Relaxed structures from a DFT study of interstitial Si in Ni2Si (Pnma)

They can include metastable forms and reference structures, such as a clean host or a free molecule. Learned potentials proposed many of the starting structures, and made any amorphous part.

A periodic cell (Ni96Si49), relaxed in r2SCAN:
145
Lattice="9.8632 0 7.0088 9.8632 0 -7.0088 0 11.0927 -7.0088" pbc="T T T"
Ni 10.072 10.154 -12.561
Ni 9.03 8.311 -10.931
Ni 10.719 6.489 -10.109
Ni 5.75 10.135 -10.115
Ni 10.688 10.152 -10.08
Si 8.455 6.472 -9.706
Si 8.423 10.133 -9.697
Si 13.35 10.224 -9.728
Ni 7.183 8.297 -9.076
Ni 12.12 8.343 -9.071
Ni 9.689 4.623 -8.466
Ni 4.726 8.283 -8.461
Ni 9.646 8.336 -8.453
Ni 14.589 8.358 -8.46
Si 10.929 2.774 -7.828
Si 6.035 6.482 -7.81
Si 10.883 6.497 -7.83
Si 5.938 10.132 -7.817
Si 10.918 10.167 -7.806
Si 15.899 10.159 -7.81
Ni 13.158 6.523 -7.452
Ni 3.294 10.117 -7.452
Ni 8.327 2.774 -7.435
Ni 8.293 6.466 -7.415
Ni 8.193 10.143 -7.407
Ni 13.162 10.167 -7.44
Ni 18.157 10.174 -7.415
Ni 6.603 4.629 -6.578
Ni 11.489 4.651 -6.596
Ni 6.57 8.315 -6.585
Ni 11.477 8.325 -6.592
Ni 16.434 8.326 -6.585
Si 13.869 4.723 -6.315
Si 8.884 0.934 -6.203
Si 8.884 4.614 -6.203
Si 3.885 8.308 -6.205
Si 8.837 8.323 -6.198
Si 13.748 8.333 -6.205
Si 12.517 2.773 -5.66
Ni 5.142 6.476 -5.59
Ni 10.072 6.487 -5.553
Ni 10.06 10.175 -5.566
Ni 15.005 10.165 -5.59
Ni 15.007 6.512 -5.541
Ni 5.144 10.129 -5.541
Ni 10.17 2.774 -5.445
Ni 7.595 2.774 -5.054
Ni 12.533 6.43 -4.956
Ni 2.671 6.488 -4.967
Ni 7.594 6.5 -4.955
Ni 17.457 10.141 -4.955
Ni 2.67 10.211 -4.956
Ni 12.534 10.153 -4.967
Ni 17.47 6.473 -4.934
Ni 7.607 10.168 -4.934
Si 6.356 0.914 -4.305
Si 6.356 4.634 -4.305
Si 16.23 4.64 -4.332
Si 1.445 8.336 -4.314
Si 6.347 8.335 -4.305
Si 11.309 8.304 -4.314
Si 16.21 8.306 -4.305
Si 11.194 0.889 -4.246
Si 11.193 4.659 -4.247
Ni 8.915 0.898 -3.908
Ni 13.948 1.002 -3.933
Ni 13.949 4.546 -3.932
Ni 4.075 4.645 -3.949
Ni 8.915 4.65 -3.908
Ni 4.066 8.349 -3.922
Ni 9.03 8.33 -3.923
Ni 13.93 8.292 -3.922
Ni 12.171 2.775 -3.645
Ni 5.701 2.774 -3.111
Ni 15.851 2.774 -3.128
Ni 5.75 6.505 -3.107
Ni 10.688 6.489 -3.071
Ni 15.624 6.458 -3.079
Ni 5.761 10.183 -3.079
Ni 10.72 10.151 -3.1
Si 3.4 2.774 -2.836
Si 7.994 2.774 -2.803
Ni 10.116 2.774 -2.801
Si 18.296 2.774 -2.722
Si 13.35 6.417 -2.719
Si 3.483 6.495 -2.724
Si 8.423 6.507 -2.688
Si 13.347 10.146 -2.724
Si 8.455 10.169 -2.697
Si 13.807 2.774 -2.364
Ni 2.268 0.907 -2.063
Ni 2.268 4.641 -2.063
Ni 7.183 8.344 -2.068
Ni 12.12 8.298 -2.062
Ni 7.15 0.84 -2.044
Ni 17.088 0.901 -2.042
Ni 12.116 0.965 -2.005
Ni 12.117 4.583 -2.005
Ni 17.088 4.647 -2.041
Ni 7.15 4.708 -2.044
Ni 4.74 0.858 -1.527
Ni 4.74 4.69 -1.527
Ni 9.614 0.819 -1.399
Ni 14.626 0.881 -1.379
Ni 9.614 4.73 -1.399
Ni 14.626 4.667 -1.379
Ni 9.646 8.305 -1.444
Si 5.976 2.774 -0.836
Si 15.907 2.774 -0.781
Si 5.938 6.509 -0.808
Si 10.918 6.473 -0.797
Si 10.883 10.143 -0.821
Si 10.866 2.774 -0.737
Ni 3.515 2.774 -0.608
Ni 8.278 2.774 -0.493
Ni 8.193 6.498 -0.398
Ni 13.162 6.474 -0.432
Ni 13.14 2.774 -0.312
Ni 1.626 0.897 0.413
Ni 6.517 0.922 0.396
Ni 11.474 0.912 0.442
Ni 16.466 0.919 0.431
Ni 6.517 4.626 0.396
Ni 11.474 4.636 0.442
Ni 11.477 8.316 0.417
Si 4.006 0.825 0.694
Si 8.797 0.927 0.801
Si 13.747 0.905 0.807
Si 8.797 4.622 0.801
Si 13.747 4.643 0.807
Si 8.837 8.317 0.811
Ni 5.077 2.774 1.422
Ni 14.999 2.774 1.435
Ni 10.06 6.466 1.443
Ni 10.055 2.774 1.453
Ni 7.613 2.774 1.987
Ni 12.5 2.774 2.034
Si 6.367 0.908 2.677
Si 11.291 0.914 2.712
Si 11.291 4.634 2.712
Ni 9.018 0.926 3.08
Ni 13.938 0.903 3.06
Ni 9.018 4.622 3.081
Ni 10.714 2.774 3.911
Ni 9.688 0.925 5.551

A periodic cell (Ni96Si49), relaxed in r2SCAN:
145
Lattice="9.8632 0 7.0088 9.8632 0 -7.0088 0 11.0927 -7.0088" pbc="T T T"
Ni 10.069 10.116 -12.563
Ni 9.034 8.314 -10.942
Ni 10.72 6.496 -10.11
Ni 5.746 10.131 -10.118
Ni 10.707 10.201 -10.098
Si 8.447 6.48 -9.723
Si 8.432 10.142 -9.717
Si 13.366 10.245 -9.705
Ni 7.182 8.314 -9.084
Ni 12.119 8.355 -9.07
Ni 9.701 4.616 -8.493
Ni 9.651 8.345 -8.476
Ni 4.718 8.28 -8.443
Ni 14.581 8.36 -8.443
Si 10.998 2.774 -7.781
Si 6.074 6.506 -7.814
Si 10.89 6.512 -7.843
Si 5.944 10.14 -7.817
Si 15.937 10.134 -7.813
Si 10.875 10.173 -7.817
Ni 8.349 2.774 -7.449
Ni 8.315 6.486 -7.434
Ni 13.17 6.496 -7.422
Ni 3.307 10.143 -7.421
Ni 13.109 10.15 -7.42
Ni 8.219 10.162 -7.428
Ni 18.178 10.154 -7.434
Ni 6.626 4.653 -6.556
Ni 11.445 4.701 -6.636
Ni 6.564 8.338 -6.583
Ni 11.481 8.329 -6.592
Ni 16.427 8.302 -6.583
Si 13.771 4.623 -6.252
Si 8.89 0.903 -6.235
Si 8.89 4.644 -6.235
Si 3.89 8.329 -6.191
Si 8.832 8.34 -6.212
Si 13.753 8.311 -6.191
Ni 10.053 2.774 -5.555
Ni 5.133 6.481 -5.605
Ni 10.069 6.524 -5.554
Ni 10.065 10.171 -5.557
Ni 14.996 10.159 -5.604
Ni 12.484 2.773 -5.53
Ni 14.987 6.439 -5.549
Ni 5.124 10.2 -5.549
Ni 7.571 2.774 -5.053
Ni 7.59 6.513 -4.968
Ni 17.469 6.484 -4.956
Ni 17.453 10.127 -4.968
Ni 7.606 10.156 -4.956
Ni 12.541 6.386 -4.917
Ni 2.672 6.494 -4.942
Ni 12.536 10.146 -4.942
Ni 2.678 10.254 -4.917
Si 11.13 0.925 -4.375
Si 11.13 4.622 -4.375
Si 16.256 4.642 -4.35
Si 6.357 0.907 -4.302
Si 6.357 4.64 -4.303
Si 6.331 8.342 -4.313
Si 11.315 8.285 -4.306
Si 16.194 8.297 -4.313
Si 1.451 8.355 -4.307
Ni 8.886 0.908 -3.932
Ni 13.976 1.1 -3.862
Ni 13.975 4.447 -3.862
Ni 8.887 4.639 -3.932
Ni 4.09 4.655 -3.919
Ni 9.034 8.326 -3.934
Ni 13.927 8.275 -3.912
Ni 4.064 8.365 -3.912
Si 12.345 2.773 -3.481
Ni 5.738 2.774 -3.105
Ni 15.97 2.773 -3.138
Ni 10.707 6.439 -3.089
Ni 15.631 6.448 -3.086
Ni 5.746 6.509 -3.109
Ni 10.72 10.144 -3.101
Ni 5.768 10.192 -3.086
Ni 10.273 2.773 -2.957
Si 3.445 2.774 -2.815
Si 8.079 2.773 -2.779
Si 18.325 2.774 -2.72
Si 13.366 6.395 -2.696
Si 3.491 6.508 -2.697
Si 8.432 6.498 -2.709
Si 13.354 10.132 -2.697
Si 8.446 10.16 -2.714
Si 14.065 2.774 -2.156
Ni 2.284 0.898 -2.062
Ni 7.148 0.851 -2.058
Ni 12.122 1.023 -2.056
Ni 12.122 4.524 -2.056
Ni 2.284 4.649 -2.062
Ni 7.147 4.696 -2.058
Ni 7.182 8.326 -2.075
Ni 12.119 8.285 -2.061
Ni 17.096 0.886 -2.019
Ni 17.096 4.661 -2.019
Ni 4.743 0.859 -1.49
Ni 4.743 4.688 -1.49
Ni 9.651 8.296 -1.467
Ni 9.611 0.87 -1.447
Ni 9.61 4.677 -1.447
Ni 14.615 0.818 -1.274
Ni 14.615 4.73 -1.273
Si 5.969 2.773 -0.827
Si 10.809 2.773 -0.752
Si 5.944 6.5 -0.808
Si 10.875 6.467 -0.808
Si 10.89 10.128 -0.834
Si 15.986 2.774 -0.716
Ni 3.493 2.774 -0.628
Ni 8.266 2.774 -0.475
Ni 8.219 6.477 -0.419
Ni 13.109 6.49 -0.411
Ni 13.071 2.773 -0.257
Ni 1.581 0.846 0.373
Ni 6.556 0.919 0.387
Ni 11.435 0.908 0.424
Ni 6.556 4.628 0.387
Ni 11.435 4.639 0.424
Ni 11.481 8.311 0.417
Ni 16.489 0.894 0.453
Si 3.908 0.924 0.757
Si 8.831 0.927 0.791
Si 8.831 4.62 0.791
Si 8.832 8.3 0.797
Si 13.692 0.896 0.858
Si 13.691 4.651 0.858
Ni 5.172 2.773 1.416
Ni 14.983 2.774 1.441
Ni 10.074 2.773 1.477
Ni 10.065 6.469 1.452
Ni 7.651 2.774 1.977
Ni 12.502 2.774 2.086
Si 6.393 0.905 2.659
Si 11.291 0.911 2.717
Si 11.291 4.636 2.717
Ni 9.015 0.917 3.077
Ni 13.953 0.892 3.09
Ni 9.015 4.63 3.077
Ni 10.733 2.774 3.944
Ni 9.701 0.931 5.525

A periodic cell (Ni96Si49), relaxed in r2SCAN:
145
Lattice="9.8632 0 7.0088 9.8632 0 -7.0088 0 11.0927 -7.0088" pbc="T T T"
Ni 10.047 10.116 -12.604
Ni 9.05 8.334 -10.921
Ni 10.707 6.505 -10.093
Ni 5.768 10.165 -10.108
Ni 10.746 10.242 -10.056
Si 8.433 6.493 -9.703
Si 13.349 10.092 -9.656
Si 8.462 10.161 -9.677
Ni 7.195 8.331 -9.071
Ni 12.119 8.291 -9.037
Ni 4.733 8.311 -8.474
Ni 14.619 8.261 -8.498
Ni 9.655 4.634 -8.426
Ni 9.671 8.346 -8.435
Si 10.891 2.805 -7.813
Si 5.971 6.483 -7.811
Si 10.901 6.466 -7.806
Si 5.958 10.17 -7.83
Si 15.79 10.177 -7.827
Si 10.91 10.155 -7.687
Ni 3.318 10.12 -7.47
Ni 8.218 2.775 -7.445
Ni 13.183 6.444 -7.419
Ni 8.227 6.466 -7.434
Ni 13.314 10.049 -7.404
Ni 8.219 10.15 -7.408
Ni 18.082 10.169 -7.445
Ni 6.506 4.616 -6.606
Ni 11.509 4.626 -6.574
Ni 6.532 8.324 -6.597
Ni 11.533 8.266 -6.572
Ni 16.37 8.327 -6.607
Si 8.817 0.925 -6.24
Si 8.764 4.631 -6.197
Si 13.775 4.6 -6.199
Si 3.911 8.343 -6.199
Si 8.794 8.263 -6.202
Si 13.816 8.265 -6.186
Ni 10.047 2.827 -5.596
Ni 10.07 6.436 -5.563
Ni 5.148 10.204 -5.567
Ni 14.993 10.216 -5.556
Ni 15.013 6.44 -5.545
Ni 5.15 6.503 -5.545
Ni 10.032 9.977 -5.492
Ni 12.553 2.683 -5.002
Ni 7.589 2.807 -4.961
Ni 7.638 10.07 -4.953
Ni 12.519 10.136 -5.002
Ni 17.452 10.137 -4.962
Ni 2.69 10.261 -5.002
Ni 12.54 6.437 -4.938
Ni 2.677 6.506 -4.938
Ni 7.606 6.451 -4.944
Ni 17.47 6.492 -4.944
Si 10.911 0.925 -4.603
Si 6.368 0.925 -4.31
Si 6.345 4.62 -4.316
Si 11.328 4.558 -4.282
Si 16.207 4.637 -4.299
Si 6.344 8.306 -4.299
Si 11.302 8.277 -4.298
Si 16.208 8.323 -4.316
Si 1.465 8.385 -4.282
Si 14.399 0.925 -4.141
Ni 8.84 0.925 -3.901
Ni 4.078 4.636 -3.921
Ni 9.05 4.609 -3.913
Ni 13.942 4.601 -3.925
Ni 4.079 8.341 -3.926
Ni 9.032 8.27 -3.894
Ni 13.941 8.307 -3.921
Ni 12.499 0.925 -3.241
Ni 15.681 2.71 -3.136
Ni 5.768 2.779 -3.099
Ni 10.706 6.439 -3.084
Ni 5.793 6.462 -3.082
Ni 15.656 6.481 -3.082
Ni 10.76 10.133 -3.075
Ni 5.818 10.233 -3.136
Ni 10.746 2.701 -3.047
Si 3.484 2.786 -2.746
Si 8.462 2.782 -2.668
Si 18.348 2.767 -2.724
Si 8.433 6.45 -2.694
Si 3.518 6.481 -2.701
Si 13.381 6.462 -2.701
Si 8.485 10.176 -2.724
Si 13.347 10.157 -2.746
Si 13.349 2.851 -2.647
Ni 7.195 4.612 -2.062
Ni 17.069 4.603 -2.069
Ni 2.261 4.653 -2.054
Ni 7.206 8.341 -2.069
Ni 12.125 8.29 -2.054
Ni 2.334 0.925 -1.961
Ni 7.183 0.925 -2.038
Ni 17.099 0.925 -1.982
Ni 12.119 4.653 -2.028
Ni 14.555 0.925 -1.625
Ni 4.759 0.925 -1.542
Ni 4.732 4.632 -1.465
Ni 14.619 4.683 -1.49
Ni 9.641 0.925 -1.413
Ni 9.671 4.597 -1.426
Ni 9.655 8.309 -1.418
Ni 12.143 0.926 -1.099
Si 5.958 2.773 -0.821
Si 15.789 2.766 -0.819
Si 5.971 6.46 -0.802
Si 10.901 6.477 -0.798
Si 10.891 10.138 -0.804
Si 10.91 2.788 -0.678
Ni 3.318 2.823 -0.462
Ni 8.219 2.793 -0.4
Ni 13.315 2.894 -0.395
Ni 8.226 6.477 -0.425
Ni 13.183 6.499 -0.411
Ni 1.593 0.925 0.315
Ni 6.532 0.925 0.42
Ni 16.405 0.925 0.41
Ni 6.531 4.619 0.412
Ni 11.533 4.677 0.437
Ni 11.509 8.318 0.435
Si 3.897 0.925 0.563
Si 8.765 0.925 0.792
Ni 11.029 0.925 0.845
Si 13.599 0.925 0.753
Si 8.794 4.68 0.807
Si 13.816 4.678 0.823
Si 8.764 8.312 0.811
Ni 5.148 2.739 1.443
Ni 10.07 6.507 1.445
Ni 14.993 2.727 1.453
Ni 10.032 2.966 1.516
Ni 12.519 2.808 2.007
Ni 7.638 2.873 2.056
Si 11.302 4.666 2.711
Si 6.872 0.925 2.758
Si 11.528 0.925 2.942
Ni 9.205 0.925 3.012
Ni 13.93 0.925 3.043
Ni 9.032 4.673 3.114
Ni 10.76 2.81 3.934
Ni 9.677 0.925 5.52

A periodic cell (Ni96Si49), relaxed in r2SCAN:
145
Lattice="9.8632 0 7.0088 9.8632 0 -7.0088 0 11.0927 -7.0088" pbc="T T T"
Ni 10.044 10.149 -12.534
Ni 8.994 8.342 -10.937
Ni 10.668 6.446 -10.084
Ni 5.766 10.189 -10.094
Ni 10.708 10.158 -10.095
Si 8.383 6.463 -9.748
Si 13.377 10.118 -9.66
Si 8.42 10.191 -9.748
Ni 7.191 8.334 -9.086
Ni 12.103 8.316 -9.084
Ni 9.562 4.628 -8.531
Ni 4.741 8.311 -8.458
Ni 9.649 8.325 -8.504
Ni 14.588 8.285 -8.429
Si 10.785 2.796 -7.865
Si 6.076 10.15 -7.856
Si 5.951 6.468 -7.828
Si 10.773 6.499 -7.815
Si 10.905 10.165 -7.815
Si 15.795 10.156 -7.81
Ni 13.019 6.569 -7.462
Ni 3.228 10.015 -7.489
Ni 8.361 10.141 -7.463
Ni 8.186 2.78 -7.436
Ni 8.219 6.476 -7.448
Ni 13.18 10.158 -7.391
Ni 18.075 10.17 -7.437
Ni 11.098 0.986 -6.602
Ni 6.514 4.605 -6.618
Ni 11.18 4.619 -6.627
Ni 6.546 8.316 -6.604
Ni 11.461 8.335 -6.588
Ni 16.43 8.325 -6.604
Si 8.745 0.935 -6.208
Si 8.771 4.629 -6.222
Si 13.276 4.819 -6.181
Si 3.938 8.319 -6.173
Si 8.846 8.302 -6.231
Si 13.772 8.306 -6.183
Ni 15.008 6.378 -5.692
Ni 5.122 10.319 -5.689
Ni 5.138 6.457 -5.557
Ni 9.995 2.809 -5.48
Ni 10.042 6.499 -5.53
Ni 10.111 10.144 -5.538
Ni 14.996 10.17 -5.545
Ni 7.581 6.443 -4.975
Ni 17.502 6.563 -5.006
Ni 7.64 10.054 -5.01
Ni 17.443 10.204 -4.963
Ni 7.568 2.773 -4.916
Ni 12.62 2.776 -4.925
Ni 2.692 6.446 -4.905
Ni 12.526 6.584 -4.901
Ni 2.668 10.044 -4.911
Ni 12.56 10.176 -4.923
Si 6.315 0.944 -4.308
Si 11.361 0.904 -4.29
Si 6.311 4.603 -4.332
Si 11.359 4.642 -4.293
Si 16.343 4.726 -4.31
Si 1.387 8.276 -4.293
Si 6.346 8.291 -4.335
Si 16.221 8.34 -4.335
Si 11.251 8.362 -4.293
Ni 9.066 0.923 -3.958
Ni 9.066 4.636 -3.966
Ni 13.888 0.842 -3.922
Ni 13.908 4.698 -3.885
Ni 4.108 8.284 -3.895
Ni 9.003 8.299 -3.933
Ni 13.983 8.337 -3.908
Ni 4.076 4.599 -3.845
Ni 15.589 2.739 -3.304
Ni 10.801 2.771 -3.097
Ni 5.773 6.451 -3.091
Ni 10.704 6.481 -3.085
Ni 15.649 6.51 -3.118
Ni 5.765 10.11 -3.105
Ni 10.718 10.2 -3.064
Ni 5.712 2.768 -3.031
Si 8.521 2.775 -2.751
Si 13.374 2.775 -2.672
Si 18.259 2.763 -2.746
Si 3.512 6.45 -2.672
Si 8.419 6.459 -2.746
Si 13.395 6.502 -2.654
Si 8.427 10.169 -2.725
Si 13.36 10.176 -2.7
Si 3.478 2.778 -2.587
Ni 7.213 4.584 -2.164
Ni 7.21 0.962 -2.111
Ni 16.993 4.585 -2.092
Ni 7.196 8.314 -2.079
Ni 12.119 8.302 -2.078
Ni 12.15 0.896 -2.041
Ni 17.024 0.931 -1.99
Ni 2.227 4.627 -2.001
Ni 12.144 4.648 -2.038
Ni 2.263 0.917 -1.932
Ni 9.707 0.923 -1.52
Ni 14.573 0.914 -1.463
Ni 9.7 4.622 -1.532
Ni 9.67 8.353 -1.498
Ni 14.573 4.622 -1.444
Ni 4.733 4.678 -1.295
Ni 4.747 0.911 -1.204
Si 15.781 2.77 -0.882
Si 6.117 6.484 -0.853
Si 6.127 2.832 -0.777
Si 10.924 2.774 -0.807
Si 10.905 6.48 -0.809
Si 10.82 10.158 -0.783
Ni 8.398 2.768 -0.457
Ni 8.422 6.542 -0.463
Ni 13.192 2.768 -0.386
Ni 13.175 6.479 -0.379
Ni 3.207 2.781 -0.324
Ni 6.835 0.836 0.35
Ni 6.99 4.773 0.291
Ni 11.504 0.92 0.42
Ni 16.351 0.937 0.416
Ni 11.504 4.626 0.418
Ni 11.481 8.308 0.421
Si 3.32 0.705 0.749
Si 9.026 0.91 0.749
Si 9.104 4.635 0.741
Si 13.774 0.924 0.845
Si 13.77 4.618 0.843
Si 8.852 8.354 0.792
Ni 5.184 3.791 1.154
Si 5.184 1.77 1.401
Ni 10.124 2.759 1.482
Ni 14.999 2.774 1.475
Ni 10.113 6.514 1.476
Ni 7.536 2.757 1.93
Ni 12.565 2.783 2.102
Si 11.347 0.925 2.735
Si 11.283 4.62 2.722
Si 6.667 0.766 2.854
Ni 9.016 0.926 3.05
Ni 8.947 4.607 3.029
Ni 13.927 0.949 3.176
Ni 10.711 2.765 3.914
Ni 9.58 0.925 5.506

A periodic cell (Ni96Si49), relaxed in r2SCAN:
145
Lattice="9.8632 0 7.0088 9.8632 0 -7.0088 0 11.0927 -7.0088" pbc="T T T"
Ni 10.016 10.174 -12.55
Ni 8.998 8.295 -10.933
Ni 10.684 6.477 -10.1
Ni 5.764 10.136 -10.114
Ni 10.703 10.161 -10.103
Si 8.403 6.436 -9.728
Si 13.326 10.149 -9.684
Si 8.427 10.155 -9.742
Ni 7.182 8.297 -9.092
Ni 12.112 8.307 -9.078
Ni 9.649 4.675 -8.48
Ni 9.653 8.322 -8.477
Ni 14.594 8.351 -8.485
Ni 4.722 8.309 -8.43
Si 6.026 10.14 -7.883
Si 10.828 2.795 -7.799
Si 5.965 6.462 -7.843
Si 10.885 6.491 -7.822
Si 10.887 10.171 -7.816
Si 15.81 10.168 -7.782
Ni 13.154 6.489 -7.451
Ni 3.229 10.138 -7.479
Ni 8.274 2.852 -7.398
Ni 8.237 6.48 -7.443
Ni 18.137 10.09 -7.398
Ni 8.282 10.152 -7.449
Ni 13.162 10.163 -7.412
Ni 6.548 4.648 -6.612
Ni 11.403 4.637 -6.6
Ni 6.608 8.301 -6.614
Ni 11.499 8.313 -6.606
Ni 16.411 8.294 -6.612
Si 8.721 0.925 -6.254
Si 8.828 4.663 -6.191
Si 13.643 4.657 -6.221
Si 3.781 8.285 -6.221
Si 8.842 8.324 -6.217
Si 13.774 8.291 -6.217
Ni 5.103 10.062 -5.751
Ni 14.999 6.431 -5.591
Ni 5.136 6.511 -5.591
Ni 10.067 6.496 -5.558
Ni 10.107 10.114 -5.579
Ni 10.016 2.768 -5.541
Ni 14.975 10.103 -5.535
Ni 7.571 2.8 -4.963
Ni 12.486 2.812 -5.006
Ni 17.462 6.436 -4.964
Ni 2.673 6.477 -4.95
Ni 7.598 6.506 -4.964
Ni 12.536 6.465 -4.95
Ni 2.622 10.13 -5.006
Ni 12.57 10.095 -4.968
Ni 17.434 10.142 -4.963
Ni 7.596 10.266 -4.969
Si 11.256 0.925 -4.305
Si 16.216 4.547 -4.329
Si 11.271 4.631 -4.311
Si 6.364 4.659 -4.328
Si 1.408 8.311 -4.311
Si 11.286 8.293 -4.316
Si 16.227 8.283 -4.328
Si 6.352 8.395 -4.329
Si 6.409 0.925 -4.21
Ni 8.985 0.925 -3.961
Ni 13.611 0.925 -3.887
Ni 8.998 4.647 -3.924
Ni 13.95 4.599 -3.939
Ni 4.108 4.66 -3.917
Ni 4.087 8.343 -3.939
Ni 13.971 8.282 -3.916
Ni 9.01 8.352 -3.937
Ni 15.606 2.599 -3.163
Ni 5.743 10.344 -3.163
Ni 5.764 2.806 -3.106
Ni 10.703 2.781 -3.094
Ni 15.654 6.426 -3.113
Ni 5.791 6.516 -3.113
Ni 10.684 6.465 -3.091
Ni 10.831 10.152 -3.093
Si 3.498 2.791 -2.723
Si 8.427 2.787 -2.733
Si 13.326 2.793 -2.675
Si 13.387 6.449 -2.712
Si 3.524 6.494 -2.712
Si 8.403 6.506 -2.719
Si 8.587 10.168 -2.65
Si 13.361 10.151 -2.723
Si 18.45 2.774 -2.65
Ni 7.216 0.925 -2.102
Ni 17.04 4.538 -2.108
Ni 7.182 4.645 -2.083
Ni 12.112 4.635 -2.069
Ni 2.265 4.664 -2.057
Ni 12.128 8.278 -2.057
Ni 7.177 8.404 -2.108
Ni 2.284 0.925 -1.973
Ni 12.068 0.925 -1.993
Ni 4.734 0.925 -1.457
Ni 9.644 0.925 -1.493
Ni 17.097 0.925 -1.495
Ni 9.653 4.62 -1.468
Ni 14.594 4.591 -1.477
Ni 9.649 8.267 -1.472
Ni 14.546 0.925 -1.433
Ni 4.722 4.632 -1.421
Si 6.026 2.802 -0.874
Si 10.887 2.771 -0.807
Si 15.81 2.775 -0.773
Si 5.965 6.48 -0.834
Si 10.885 6.451 -0.813
Si 10.828 10.147 -0.79
Ni 3.229 2.804 -0.47
Ni 8.283 2.79 -0.44
Ni 13.162 2.779 -0.403
Ni 8.237 6.462 -0.434
Ni 13.154 6.453 -0.442
Ni 6.647 0.925 0.241
Ni 1.505 0.925 0.424
Ni 6.609 4.641 0.395
Ni 11.499 4.629 0.403
Ni 11.403 8.305 0.408
Ni 11.451 0.925 0.459
Ni 16.226 0.925 0.612
Si 3.731 0.925 0.7
Si 8.909 0.925 0.735
Si 13.749 0.925 0.811
Si 8.842 4.618 0.792
Si 13.774 4.651 0.792
Si 8.828 8.279 0.818
Ni 5.103 2.88 1.257
Ni 10.107 2.828 1.43
Ni 14.975 2.839 1.474
Ni 10.067 6.447 1.451
Ni 7.596 2.676 2.039
Ni 12.57 2.847 2.041
Si 5.653 0.925 2.139
Si 11.286 4.649 2.692
Si 11.639 0.925 2.763
Ni 9.445 0.925 2.94
Ni 13.979 0.925 3.089
Ni 9.01 4.59 3.072
Si 7.372 0.925 3.464
Ni 10.831 2.79 3.916
Ni 9.665 0.924 5.538
